Relaxed point defects in IrPSb (P21/c)

Each is one defect in a periodic cell, named by the atoms that it adds and removes. Nearby atoms may have rearranged, and its site needn't be the most stable one. Unless it was free, the lattice is the bulk crystal's, which may come from another functional.

Ir in place of one Sb atom (Ir25P24Sb23, charge -4), loosely relaxed in r2SCAN+rVV10:
72
Lattice="1.3224 0 11.5588 8.676 -6.177 -5.6822 8.676 6.177 -5.6822" pbc="T T T"
P 16.006 0.831 -10.373
Sb 14.336 -0.763 -9.297
Ir 14.137 0.119 -6.808
P 16.259 -0.841 -6.617
Sb 13.017 -2.214 -6.305
Sb 10.488 2.266 -4.871
Sb 10.516 -3.846 -4.846
P 7.298 0.835 -4.701
Ir 9.388 -0.099 -4.505
Ir 15.745 -0.129 -4.451
P 13.455 0.65 -4.538
Ir 6.678 -3.196 -3.997
Ir 6.643 2.984 -3.979
Ir 12.952 -3.249 -3.915
Ir 12.876 2.951 -3.919
P 8.843 -2.237 -3.787
P 8.809 3.901 -3.812
Ir 11.935 -0.672 -3.736
Sb 5.645 -0.769 -3.62
Sb 9.257 -5.414 -1.999
Sb 9.25 0.758 -2.029
Sb 15.458 0.751 -1.946
P 6.098 -3.93 -1.82
P 12.314 -3.919 -1.772
P 12.314 2.244 -1.762
P 6.05 2.294 -1.785
Ir 8.238 -2.985 -1.628
Ir 8.233 3.184 -1.634
Ir 5.425 0.099 -1.116
Ir 11.604 0.148 -1.102
Ir 17.884 0.112 -0.988
P 7.576 -0.837 -0.942
P 13.723 -0.811 -0.94
Sb 4.428 -2.343 -0.737
Sb 10.658 -2.294 -0.728
Sb 10.647 3.846 -0.691
Sb 8.027 -3.867 0.867
Sb 8.033 2.307 0.87
Sb 14.266 2.298 0.944
P 4.872 0.824 1.065
P 11.12 0.824 1.072
Ir 0.809 -0.123 1.186
Ir 7.014 -0.132 1.238
Ir 13.259 -0.104 1.365
Ir 10.43 -3.196 1.817
Ir 10.445 2.977 1.812
P 6.342 -2.281 1.942
P 6.366 3.919 1.938
P 12.584 -2.239 2.021
P 12.591 3.913 2.01
Sb 3.211 -0.788 2.121
Sb 9.438 -0.758 2.17
Sb 9.437 5.404 2.195
Sb 6.79 0.773 3.739
Sb 13.035 0.758 3.842
P 9.871 -3.924 3.991
P 9.86 2.253 3.989
Ir 5.799 -2.985 4.132
Ir 5.782 3.198 4.123
Ir 12.007 -2.98 4.188
Ir 12.014 3.191 4.185
Ir 2.984 0.105 4.638
Ir 9.178 0.115 4.657
P 5.132 -0.843 4.82
P 11.362 -0.834 4.941
Sb 8.206 -2.32 5.061
Sb 8.182 3.859 5.068
Sb 5.562 2.338 6.619
P 2.416 0.843 6.8
Ir 4.561 -0.11 6.993
Sb 4.35 0.777 9.507
P 2.676 -0.844 10.569

Ir in place of one Sb atom (Ir25P24Sb23, charge -3, atomic moments summing to 0.8 μB), relaxed in r2SCAN+rVV10:
72
Lattice="1.3224 0 11.5588 8.676 -6.177 -5.6822 8.676 6.177 -5.6822" pbc="T T T"
P 15.999 0.834 -10.375
Sb 14.324 -0.765 -9.312
Ir 14.127 0.104 -6.812
P 16.257 -0.845 -6.622
Sb 13.052 -2.26 -6.352
Sb 10.507 -3.832 -4.852
Sb 10.486 2.27 -4.878
P 7.305 0.831 -4.696
Ir 9.402 -0.102 -4.499
Ir 15.74 -0.124 -4.454
P 13.462 0.644 -4.537
Ir 6.669 -3.2 -3.988
Ir 6.651 2.981 -3.98
Ir 12.94 -3.219 -3.929
Ir 12.877 2.944 -3.913
P 8.836 -2.237 -3.789
P 8.814 3.905 -3.817
Sb 5.644 -0.773 -3.62
Ir 11.959 -0.635 -3.621
Sb 9.251 -5.417 -2.006
Sb 9.266 0.753 -2.023
Sb 15.466 0.752 -1.956
P 6.095 -3.938 -1.813
P 12.316 -3.919 -1.775
P 6.064 2.273 -1.797
P 12.306 2.245 -1.744
Ir 8.236 -2.989 -1.631
Ir 8.236 3.181 -1.64
Ir 5.43 0.096 -1.114
P 13.711 -0.82 -0.992
Ir 17.892 0.111 -0.985
Ir 11.602 0.155 -1.019
P 7.582 -0.842 -0.938
Sb 4.426 -2.35 -0.732
Sb 10.651 -2.299 -0.72
Sb 10.641 3.851 -0.682
Sb 8.028 -3.867 0.864
Sb 8.033 2.308 0.867
Sb 14.26 2.307 0.937
P 4.871 0.834 1.066
P 11.094 0.838 1.122
Ir 0.803 -0.116 1.175
Ir 7.014 -0.128 1.235
Ir 13.245 -0.101 1.325
Ir 10.435 -3.193 1.82
Ir 10.436 2.989 1.83
P 6.342 -2.28 1.935
P 6.371 3.921 1.931
P 12.584 -2.238 2.005
P 12.588 3.921 2.006
Sb 3.209 -0.783 2.116
Sb 9.427 -0.765 2.188
Sb 9.435 5.413 2.195
Sb 6.793 0.766 3.739
Sb 13.033 0.755 3.826
P 9.872 -3.921 3.995
P 9.859 2.253 4
Ir 5.791 -2.992 4.122
Ir 5.787 3.19 4.108
Ir 12.013 -2.978 4.178
Ir 12.014 3.192 4.177
Ir 2.978 0.108 4.635
Ir 9.181 0.112 4.67
P 5.127 -0.846 4.812
P 11.368 -0.835 4.939
Sb 8.201 -2.32 5.068
Sb 8.183 3.861 5.068
Sb 5.569 2.337 6.611
P 2.42 0.847 6.8
Ir 4.565 -0.105 6.984
Sb 4.354 0.774 9.501
P 2.682 -0.844 10.565

Ir in place of one P atom (Ir25P23Sb24, charge +1, atomic moments summing to 0.8 μB), loosely relaxed in r2SCAN+rVV10:
72
Lattice="1.3224 0 11.5588 8.676 -6.177 -5.6822 8.676 6.177 -5.6822" pbc="T T T"
P 15.997 0.825 -10.376
Sb 14.313 -0.776 -9.299
Ir 14.096 0.087 -6.787
P 16.245 -0.844 -6.598
Sb 13.08 -2.326 -6.422
Sb 10.48 -3.87 -4.886
Sb 10.491 2.323 -4.897
P 7.32 0.844 -4.686
P 13.534 0.834 -4.622
Ir 9.473 -0.107 -4.53
Ir 15.677 -0.115 -4.438
Ir 6.657 -3.21 -3.993
Ir 6.66 2.979 -3.979
Ir 12.874 -3.2 -3.908
Ir 12.887 2.972 -3.918
P 8.805 -2.269 -3.839
P 8.808 3.922 -3.818
Sb 5.662 -0.765 -3.577
Sb 11.868 -0.773 -3.547
Sb 9.335 0.839 -2.053
Sb 9.269 -5.482 -2.01
Sb 15.484 0.77 -1.934
P 6.096 -3.983 -1.828
P 6.078 2.262 -1.808
P 12.307 -3.922 -1.745
Ir 8.262 -3.119 -1.707
P 12.33 2.256 -1.744
Ir 8.235 3.223 -1.635
Ir 5.417 0.153 -1.066
Ir 7.818 -0.817 -1.014
Ir 11.692 0.127 -1.042
Ir 17.886 0.104 -0.982
P 13.818 -0.84 -0.857
Sb 4.456 -2.323 -0.736
Sb 10.601 -2.296 -0.672
Sb 10.65 3.862 -0.67
Sb 8.023 -3.867 0.881
Sb 8.018 2.327 0.873
Sb 14.248 2.328 0.939
P 4.828 0.85 1.08
P 11.092 0.852 1.117
Ir 0.792 -0.123 1.159
Ir 6.964 -0.086 1.268
Ir 13.236 -0.105 1.309
Ir 10.42 -3.191 1.833
Ir 10.432 2.985 1.827
P 6.347 -2.247 1.936
P 12.574 -2.251 2.008
P 6.344 3.927 1.952
P 12.582 3.935 2.007
Sb 3.192 -0.781 2.134
Sb 9.395 -0.749 2.19
Sb 9.414 5.411 2.195
Sb 6.798 0.78 3.769
Sb 13.027 0.771 3.812
P 9.855 -3.929 4.001
P 9.874 2.253 4.003
Ir 5.787 -2.978 4.109
Ir 5.776 3.201 4.122
Ir 11.999 -2.978 4.172
Ir 12.021 3.198 4.171
Ir 2.987 0.111 4.644
Ir 9.207 0.116 4.704
P 5.139 -0.839 4.828
P 11.353 -0.837 4.868
Sb 8.185 -2.313 5.07
Sb 8.193 3.855 5.071
Sb 5.575 2.321 6.626
P 2.419 0.845 6.811
Ir 4.569 -0.106 6.99
Sb 4.349 0.78 9.497
P 2.684 -0.845 10.552

Ir in place of one P atom (Ir25P23Sb24, charge -1, atomic moments summing to 0.9 μB), loosely relaxed in r2SCAN+rVV10:
72
Lattice="1.3224 0 11.5588 8.676 -6.177 -5.6822 8.676 6.177 -5.6822" pbc="T T T"
P 15.996 0.823 -10.382
Sb 14.321 -0.776 -9.303
Ir 14.1 0.091 -6.794
P 16.247 -0.849 -6.602
Sb 13.08 -2.326 -6.424
Sb 10.482 -3.869 -4.891
Sb 10.494 2.321 -4.892
P 7.326 0.834 -4.69
P 13.536 0.839 -4.626
Ir 9.484 -0.105 -4.532
Ir 15.678 -0.11 -4.442
Ir 6.662 -3.209 -4.005
Ir 6.661 2.979 -3.981
Ir 12.871 -3.191 -3.911
Ir 12.891 2.98 -3.922
P 8.811 -2.268 -3.832
P 8.81 3.911 -3.812
Sb 5.683 -0.767 -3.561
Sb 11.873 -0.768 -3.551
Sb 9.263 -5.472 -2.023
Sb 9.309 0.796 -2.036
Sb 15.484 0.771 -1.938
P 6.099 -3.965 -1.83
P 6.062 2.246 -1.817
P 12.298 -3.917 -1.746
Ir 8.265 -3.117 -1.709
P 12.327 2.256 -1.749
Ir 8.226 3.204 -1.628
Ir 11.7 0.128 -1.05
Ir 5.332 0.167 -1.127
Ir 17.881 0.098 -0.989
Ir 7.838 -0.807 -0.884
P 13.823 -0.834 -0.862
Sb 4.455 -2.307 -0.742
Sb 10.595 -2.284 -0.674
Sb 10.647 3.852 -0.679
Sb 8.021 -3.856 0.866
Sb 8.009 2.318 0.892
Sb 14.253 2.33 0.938
P 4.863 0.845 1.06
P 11.101 0.844 1.113
Ir 0.79 -0.13 1.156
Ir 13.247 -0.1 1.306
Ir 6.963 -0.057 1.391
Ir 10.424 -3.191 1.823
Ir 10.433 2.982 1.823
P 6.357 -2.236 1.954
P 12.574 -2.249 2.001
P 6.341 3.928 1.952
P 12.586 3.93 2.009
Sb 3.207 -0.76 2.116
Sb 9.394 -0.754 2.153
Sb 9.414 5.407 2.185
Sb 6.8 0.784 3.823
Sb 13.03 0.77 3.804
P 9.855 -3.927 3.992
P 9.873 2.248 3.996
Ir 5.789 -2.984 4.114
Ir 5.777 3.203 4.129
Ir 11.996 -2.979 4.165
Ir 12.021 3.194 4.172
Ir 2.984 0.101 4.63
Ir 9.218 0.115 4.705
P 5.136 -0.845 4.839
P 11.356 -0.834 4.858
Sb 8.194 -2.314 5.064
Sb 8.197 3.849 5.068
Sb 5.571 2.315 6.629
P 2.413 0.841 6.796
Ir 4.555 -0.111 6.988
Sb 4.322 0.779 9.48
P 2.683 -0.845 10.549

Sb in place of one Ir atom (Ir23P24Sb25, charge +2), loosely relaxed in r2SCAN+rVV10:
72
Lattice="1.3224 0 11.5588 8.676 -6.177 -5.6822 8.676 6.177 -5.6822" pbc="T T T"
P 15.972 0.814 -10.371
Sb 14.304 -0.777 -9.292
Ir 14.098 0.109 -6.782
P 16.249 -0.83 -6.611
Sb 13.088 -2.321 -6.429
Sb 10.534 -3.888 -4.903
Sb 10.516 2.507 -4.896
P 13.575 0.854 -4.607
Sb 9.556 -0.108 -4.481
Ir 15.709 -0.099 -4.448
Ir 6.628 -3.228 -3.982
Ir 6.656 2.976 -3.996
Ir 12.928 -3.213 -3.916
Ir 12.893 2.994 -3.906
P 8.782 -2.467 -3.814
P 8.788 3.957 -3.792
Sb 5.618 -0.793 -3.608
Sb 12.071 -0.798 -3.448
Sb 9.252 -5.417 -1.999
Sb 15.483 0.774 -1.939
P 6.079 -3.937 -1.803
P 12.323 -3.932 -1.753
Sb 9.248 0.808 -1.798
P 6.083 2.263 -1.809
P 12.313 2.262 -1.729
Ir 8.238 -2.982 -1.633
Ir 8.223 3.218 -1.622
Ir 5.442 0.113 -1.118
Ir 11.666 0.111 -1.013
Ir 17.878 0.11 -0.982
P 7.573 -0.845 -0.909
P 13.826 -0.842 -0.859
Sb 4.432 -2.313 -0.744
Sb 10.653 -2.333 -0.681
Sb 10.639 3.867 -0.67
Sb 8.026 -3.859 0.875
Sb 8.028 2.325 0.884
Sb 14.234 2.314 0.924
P 4.873 0.833 1.053
P 11.092 0.847 1.142
Ir 0.781 -0.104 1.171
Ir 6.997 -0.114 1.253
Ir 13.238 -0.104 1.3
Ir 10.433 -3.2 1.82
Ir 10.434 2.983 1.834
P 6.358 -2.252 1.943
P 6.386 3.929 1.946
P 12.58 -2.253 1.989
P 12.576 3.933 1.993
Sb 3.196 -0.753 2.133
Sb 9.406 -0.779 2.161
Sb 9.424 5.412 2.194
Sb 6.757 0.77 3.724
Sb 13.037 0.799 3.795
P 9.862 -3.934 3.993
P 9.848 2.268 3.993
Ir 5.781 -2.98 4.111
Ir 12.012 -3.006 4.142
Ir 5.797 3.191 4.115
Ir 12.007 3.22 4.162
P 11.314 -0.852 4.633
Ir 2.983 0.11 4.633
Ir 9.155 0.113 4.683
P 5.122 -0.848 4.821
Sb 8.183 -2.339 5.058
Sb 8.191 3.871 5.063
Sb 5.553 2.319 6.604
P 8.407 0.887 6.732
P 2.408 0.836 6.802
Ir 4.55 -0.111 6.978
Sb 4.359 0.762 9.476
P 2.671 -0.82 10.549

Sb in place of one Ir atom (Ir23P24Sb25, charge +4), relaxed in r2SCAN+rVV10:
72
Lattice="1.3224 0 11.5588 8.676 -6.177 -5.6822 8.676 6.177 -5.6822" pbc="T T T"
P 15.971 0.819 -10.374
Sb 14.301 -0.771 -9.3
Ir 14.099 0.099 -6.779
P 16.246 -0.84 -6.604
Sb 13.09 -2.324 -6.428
Sb 10.545 -3.895 -4.911
Sb 10.519 2.542 -4.877
Sb 9.568 -0.147 -4.563
P 13.568 0.859 -4.614
Ir 15.698 -0.113 -4.44
Ir 6.63 -3.225 -3.982
Ir 6.659 2.984 -3.99
Ir 12.931 -3.227 -3.916
Ir 12.897 2.993 -3.907
P 8.779 -2.48 -3.803
P 8.776 3.981 -3.793
Sb 5.608 -0.794 -3.614
Sb 12.066 -0.808 -3.446
Sb 9.256 -5.43 -1.997
Sb 15.482 0.773 -1.936
P 6.079 -3.949 -1.804
P 6.075 2.259 -1.82
P 12.324 -3.937 -1.749
Sb 9.244 0.827 -1.679
P 12.315 2.267 -1.724
Ir 8.237 -3.001 -1.635
Ir 8.223 3.212 -1.643
Ir 5.443 0.108 -1.124
Ir 11.641 0.114 -1.013
Ir 17.881 0.113 -0.98
P 7.536 -0.896 -0.94
P 13.82 -0.843 -0.858
Sb 4.434 -2.319 -0.745
Sb 10.65 -2.346 -0.679
Sb 10.646 3.877 -0.664
Sb 8.029 -3.87 0.881
Sb 8.039 2.345 0.893
Sb 14.236 2.32 0.921
P 4.89 0.839 1.036
Ir 0.78 -0.1 1.175
Ir 7.028 -0.11 1.225
P 11.102 0.858 1.164
Ir 13.232 -0.103 1.297
Ir 10.436 -3.203 1.824
Ir 10.437 2.986 1.844
P 6.368 -2.254 1.937
P 12.58 -2.253 1.984
P 6.371 3.937 1.951
P 12.573 3.942 1.997
Sb 3.204 -0.75 2.139
Sb 9.41 -0.786 2.163
Sb 9.424 5.416 2.201
Sb 6.767 0.767 3.721
Sb 13.057 0.819 3.789
P 9.858 -3.935 3.995
P 9.848 2.272 4.001
Ir 5.781 -2.976 4.106
Ir 5.798 3.191 4.106
Ir 12.005 -2.986 4.152
Ir 12.009 3.218 4.167
P 11.309 -0.847 4.572
Ir 2.984 0.111 4.636
Ir 9.161 0.114 4.701
P 5.122 -0.846 4.818
Sb 8.178 -2.34 5.055
Sb 8.186 3.879 5.065
Sb 5.554 2.318 6.601
P 2.407 0.839 6.801
P 8.401 0.899 6.751
Ir 4.547 -0.106 6.978
Sb 4.356 0.763 9.476
P 2.67 -0.818 10.549

Sb in place of one Ir atom (Ir23P24Sb25, charge -2), loosely relaxed in r2SCAN+rVV10:
72
Lattice="1.3224 0 11.5588 8.676 -6.177 -5.6822 8.676 6.177 -5.6822" pbc="T T T"
P 15.969 0.834 -10.396
Sb 14.314 -0.771 -9.316
Ir 14.089 0.111 -6.83
P 16.233 -0.83 -6.594
Sb 13.088 -2.31 -6.441
Sb 10.509 -3.869 -4.873
Sb 10.504 2.478 -4.904
P 13.582 0.871 -4.641
Ir 15.737 -0.103 -4.415
Sb 9.541 -0.143 -4.324
Ir 6.62 -3.211 -4.055
Ir 6.666 2.984 -4.016
Ir 12.881 3.024 -3.978
Ir 12.912 -3.202 -3.938
P 8.799 3.951 -3.795
P 8.78 -2.492 -3.721
Sb 5.676 -0.76 -3.657
Sb 12.107 -0.768 -3.462
Sb 9.229 -5.424 -1.98
Sb 15.494 0.798 -1.919
P 6.098 -3.933 -1.839
P 12.317 -3.917 -1.759
P 6.083 2.268 -1.841
P 12.328 2.285 -1.767
Sb 9.269 0.806 -1.731
Ir 8.228 3.22 -1.608
Ir 8.248 -3.016 -1.531
Ir 5.429 0.122 -1.166
Ir 11.711 0.119 -1.019
Ir 17.89 0.112 -0.996
P 7.571 -0.854 -0.9
Sb 4.425 -2.314 -0.804
P 13.845 -0.825 -0.834
Sb 10.673 -2.316 -0.672
Sb 10.648 3.873 -0.699
Sb 8.028 -3.85 0.935
Sb 8.012 2.327 0.89
Sb 14.226 2.319 0.934
P 4.861 0.839 1.024
P 11.086 0.85 1.121
Ir 0.775 -0.094 1.18
Ir 6.963 -0.107 1.236
Ir 13.234 -0.101 1.327
Ir 10.451 -3.195 1.812
Ir 10.433 3.006 1.799
P 12.59 -2.253 2.018
P 6.336 -2.236 1.961
P 6.382 3.934 1.957
P 12.581 3.944 1.989
Sb 9.396 -0.776 2.104
Sb 3.188 -0.745 2.109
Sb 9.44 5.425 2.184
Sb 6.719 0.774 3.717
Sb 12.994 0.774 3.831
P 9.821 2.251 3.939
P 9.861 -3.917 3.986
Ir 5.794 -2.97 4.147
Ir 5.793 3.201 4.128
Ir 11.985 3.221 4.149
Ir 12.012 -2.992 4.183
Ir 9.089 0.12 4.486
Ir 2.95 0.124 4.611
P 5.111 -0.831 4.811
P 11.259 -0.819 4.8
Sb 8.186 -2.303 5.016
Sb 8.198 3.86 5.048
Sb 5.579 2.323 6.617
P 8.58 0.822 6.73
P 2.427 0.844 6.791
Ir 4.565 -0.094 6.99
Sb 4.351 0.772 9.478
P 2.673 -0.818 10.555

Sb in place of one Ir atom (Ir23P24Sb25, charge +3, atomic moments summing to 0.7 μB), relaxed in r2SCAN+rVV10:
72
Lattice="1.3224 0 11.5588 8.676 -6.177 -5.6822 8.676 6.177 -5.6822" pbc="T T T"
P 15.972 0.818 -10.373
Sb 14.303 -0.772 -9.295
Ir 14.096 0.102 -6.78
P 16.247 -0.835 -6.606
Sb 13.089 -2.326 -6.43
Sb 10.538 -3.894 -4.907
Sb 10.516 2.524 -4.888
P 13.571 0.858 -4.611
Sb 9.568 -0.127 -4.525
Ir 15.702 -0.106 -4.444
Ir 6.63 -3.225 -3.98
Ir 6.656 2.98 -3.992
Ir 12.927 -3.219 -3.916
Ir 12.894 2.993 -3.906
P 8.782 -2.472 -3.808
P 8.782 3.967 -3.794
Sb 5.614 -0.793 -3.609
Sb 12.073 -0.801 -3.442
Sb 9.253 -5.425 -1.996
Sb 15.483 0.771 -1.937
P 6.081 -3.944 -1.802
P 12.322 -3.935 -1.75
P 6.08 2.258 -1.813
Sb 9.249 0.817 -1.75
P 12.315 2.265 -1.725
Ir 8.239 -2.992 -1.634
Ir 8.222 3.214 -1.636
Ir 5.442 0.108 -1.119
Ir 11.658 0.112 -1.014
Ir 17.88 0.112 -0.981
P 7.557 -0.869 -0.925
P 13.825 -0.842 -0.856
Sb 4.433 -2.319 -0.745
Sb 10.653 -2.337 -0.678
Sb 10.641 3.872 -0.667
Sb 8.028 -3.864 0.879
Sb 8.031 2.336 0.888
Sb 14.234 2.318 0.922
P 4.88 0.837 1.045
Ir 0.78 -0.102 1.174
Ir 7.012 -0.11 1.239
P 11.095 0.85 1.151
Ir 13.235 -0.104 1.3
Ir 10.436 -3.203 1.821
Ir 10.435 2.982 1.837
P 6.362 -2.251 1.938
P 6.38 3.931 1.948
P 12.58 -2.253 1.988
P 12.575 3.936 1.995
Sb 3.2 -0.751 2.135
Sb 9.407 -0.784 2.162
Sb 9.423 5.412 2.197
Sb 6.762 0.77 3.721
Sb 13.048 0.812 3.791
P 9.858 -3.933 3.993
P 9.847 2.27 3.996
Ir 5.782 -2.98 4.106
Ir 12.006 -2.994 4.149
Ir 5.796 3.191 4.111
Ir 12.006 3.22 4.164
P 11.313 -0.848 4.6
Ir 2.984 0.109 4.634
Ir 9.159 0.115 4.698
P 5.124 -0.848 4.819
Sb 8.181 -2.339 5.059
Sb 8.189 3.874 5.064
Sb 5.551 2.319 6.601
P 8.4 0.895 6.745
P 2.407 0.835 6.801
Ir 4.549 -0.11 6.978
Sb 4.357 0.766 9.475
P 2.671 -0.817 10.549

Sb in place of one Ir atom (Ir23P24Sb25, charge +1, atomic moments summing to 0.7 μB), loosely relaxed in r2SCAN+rVV10:
72
Lattice="1.3224 0 11.5588 8.676 -6.177 -5.6822 8.676 6.177 -5.6822" pbc="T T T"
P 15.972 0.82 -10.373
Sb 14.308 -0.781 -9.291
Ir 14.094 0.108 -6.781
P 16.243 -0.838 -6.611
Sb 13.084 -2.324 -6.432
Sb 10.531 -3.888 -4.899
Sb 10.514 2.503 -4.889
P 13.576 0.859 -4.612
Sb 9.579 -0.117 -4.387
Ir 15.709 -0.1 -4.444
Ir 6.638 -3.217 -3.988
Ir 6.664 2.976 -4.004
Ir 12.921 -3.21 -3.919
Ir 12.894 2.997 -3.912
P 8.798 -2.474 -3.783
P 8.788 3.956 -3.79
Sb 5.65 -0.766 -3.634
Sb 12.09 -0.792 -3.428
Sb 9.242 -5.423 -1.995
Sb 15.488 0.774 -1.933
P 6.075 -3.938 -1.809
P 12.317 -3.933 -1.751
Sb 9.271 0.807 -1.765
P 6.083 2.261 -1.824
P 12.317 2.263 -1.73
Ir 8.229 -2.994 -1.617
Ir 8.226 3.214 -1.617
Ir 5.435 0.113 -1.135
Ir 11.692 0.113 -1
Ir 17.881 0.11 -0.981
P 7.568 -0.85 -0.916
Sb 4.423 -2.316 -0.758
P 13.837 -0.84 -0.843
Sb 10.655 -2.329 -0.678
Sb 10.64 3.865 -0.673
Sb 8.027 -3.858 0.885
Sb 8.025 2.321 0.885
Sb 14.238 2.319 0.93
P 4.864 0.835 1.044
P 11.091 0.847 1.141
Ir 0.778 -0.103 1.173
Ir 6.975 -0.115 1.227
Ir 13.239 -0.105 1.319
Ir 10.436 -3.201 1.814
Ir 10.437 2.99 1.823
P 6.356 -2.246 1.94
P 6.385 3.927 1.949
P 12.583 -2.255 2.002
P 12.581 3.935 1.996
Sb 3.193 -0.753 2.131
Sb 9.395 -0.78 2.126
Sb 9.428 5.414 2.194
Sb 6.732 0.77 3.706
Sb 13.012 0.78 3.819
P 9.858 -3.927 3.991
P 9.83 2.252 3.962
Ir 5.781 -2.98 4.107
Ir 5.787 3.192 4.115
Ir 12.003 -2.995 4.157
Ir 11.996 3.215 4.164
Ir 2.97 0.108 4.633
Ir 9.106 0.113 4.564
P 11.269 -0.834 4.724
P 5.114 -0.842 4.807
Sb 8.18 -2.32 5.041
Sb 8.19 3.859 5.054
Sb 5.57 2.319 6.609
P 8.517 0.86 6.716
P 2.414 0.837 6.803
Ir 4.557 -0.109 6.972
Sb 4.353 0.77 9.47
P 2.671 -0.821 10.548

Sb in place of one Ir atom (Ir23P24Sb25, charge -1, atomic moments summing to 0.8 μB), loosely relaxed in r2SCAN+rVV10:
72
Lattice="1.3224 0 11.5588 8.676 -6.177 -5.6822 8.676 6.177 -5.6822" pbc="T T T"
P 15.973 0.828 -10.383
Sb 14.313 -0.778 -9.3
Ir 14.097 0.117 -6.803
P 16.24 -0.833 -6.608
Sb 13.084 -2.309 -6.437
Sb 10.518 -3.876 -4.887
Sb 10.513 2.48 -4.893
P 13.582 0.867 -4.625
Ir 15.726 -0.101 -4.438
Sb 9.561 -0.129 -4.339
Ir 6.637 -3.21 -4.016
Ir 6.663 2.981 -4.012
Ir 12.917 -3.202 -3.93
Ir 12.894 3.014 -3.942
P 8.793 3.951 -3.798
P 8.801 -2.475 -3.739
Sb 5.67 -0.754 -3.65
Sb 12.101 -0.774 -3.445
Sb 9.23 -5.419 -1.993
Sb 15.491 0.79 -1.931
P 6.078 -3.929 -1.824
P 12.314 -3.92 -1.757
P 6.083 2.273 -1.834
P 12.324 2.277 -1.751
Sb 9.273 0.807 -1.749
Ir 8.222 -3.009 -1.577
Ir 8.229 3.221 -1.613
Ir 5.428 0.125 -1.154
Ir 11.706 0.12 -1.009
Ir 17.884 0.115 -0.988
P 7.566 -0.847 -0.913
Sb 4.421 -2.308 -0.779
P 13.842 -0.829 -0.842
Sb 10.658 -2.317 -0.676
Sb 10.647 3.869 -0.684
Sb 8.027 -3.849 0.907
Sb 8.022 2.321 0.884
Sb 14.235 2.322 0.929
P 4.861 0.84 1.036
P 11.092 0.849 1.13
Ir 0.779 -0.099 1.173
Ir 6.961 -0.11 1.223
Ir 13.241 -0.104 1.323
Ir 10.442 -3.198 1.81
Ir 10.437 3 1.81
P 6.349 -2.237 1.949
P 6.383 3.931 1.946
P 12.587 -2.255 2.01
P 12.584 3.94 1.993
Sb 9.394 -0.774 2.109
Sb 3.19 -0.748 2.122
Sb 9.436 5.417 2.19
Sb 6.72 0.776 3.706
Sb 12.998 0.773 3.831
P 9.83 2.249 3.949
P 9.861 -3.916 3.989
Ir 5.789 -2.967 4.122
Ir 5.787 3.201 4.114
Ir 12.008 -2.985 4.17
Ir 11.995 3.223 4.156
Ir 9.083 0.12 4.497
Ir 2.951 0.121 4.622
P 5.108 -0.827 4.803
P 11.254 -0.816 4.784
Sb 8.184 -2.303 5.028
Sb 8.195 3.856 5.05
Sb 5.578 2.321 6.607
P 8.577 0.828 6.728
P 2.419 0.843 6.798
Ir 4.558 -0.101 6.977
Sb 4.349 0.78 9.468
P 2.672 -0.816 10.546

P in place of one Ir atom (Ir23P25Sb24, charge +2, atomic moments summing to 1.3 μB), loosely relaxed in r2SCAN+rVV10:
72
Lattice="1.3224 0 11.5588 8.676 -6.177 -5.6822 8.676 6.177 -5.6822" pbc="T T T"
P 15.982 0.837 -10.38
Sb 14.317 -0.781 -9.309
Ir 14.102 0.101 -6.793
P 16.246 -0.847 -6.606
Sb 13.088 -2.321 -6.437
Sb 10.519 -3.878 -4.885
Sb 10.506 2.41 -4.876
P 13.548 0.859 -4.636
P 9.599 -0.272 -4.352
Ir 15.683 -0.107 -4.441
Ir 6.666 -3.187 -3.995
Ir 6.71 2.948 -4.008
Ir 12.899 -3.205 -3.92
Ir 12.892 2.994 -3.916
P 8.829 -2.381 -3.771
P 8.823 3.948 -3.811
Sb 5.673 -0.748 -3.642
Sb 11.985 -0.786 -3.464
Sb 9.245 -5.425 -1.995
Sb 15.48 0.776 -1.931
P 6.079 -3.935 -1.822
Sb 9.276 0.786 -1.846
P 6.085 2.256 -1.835
P 12.311 -3.93 -1.746
P 12.321 2.266 -1.734
Ir 8.234 -2.983 -1.627
Ir 8.236 3.201 -1.645
Ir 5.431 0.118 -1.141
Ir 11.668 0.115 -1.026
Ir 17.879 0.111 -0.984
P 7.551 -0.858 -0.935
Sb 4.411 -2.317 -0.76
P 13.822 -0.837 -0.838
Sb 10.65 -2.333 -0.666
Sb 10.644 3.869 -0.68
Sb 8.024 -3.859 0.882
Sb 8.026 2.332 0.872
Sb 14.249 2.324 0.943
P 4.867 0.846 1.035
P 11.087 0.852 1.132
Ir 0.781 -0.101 1.172
Ir 6.992 -0.103 1.204
Ir 13.226 -0.109 1.324
Ir 10.438 -3.195 1.827
Ir 10.437 2.993 1.816
P 6.355 -2.238 1.935
P 6.363 3.931 1.946
P 12.579 -2.251 2.031
P 12.581 3.942 2.005
Sb 3.198 -0.755 2.131
Sb 9.395 -0.773 2.132
Sb 9.422 5.418 2.192
Sb 6.737 0.779 3.708
Sb 12.998 0.765 3.851
P 9.828 2.249 3.949
P 9.853 -3.925 4
Ir 5.778 -2.973 4.106
Ir 5.776 3.201 4.111
Ir 11.984 -2.966 4.201
Ir 11.99 3.204 4.167
Ir 2.971 0.112 4.634
Ir 9.111 0.121 4.565
P 5.112 -0.837 4.803
P 11.223 -0.812 4.898
Sb 8.176 -2.311 5.032
Sb 8.192 3.857 5.052
Sb 5.588 2.318 6.616
P 8.659 0.831 6.726
P 2.417 0.844 6.805
Ir 4.563 -0.101 6.973
Sb 4.344 0.781 9.473
P 2.665 -0.828 10.547
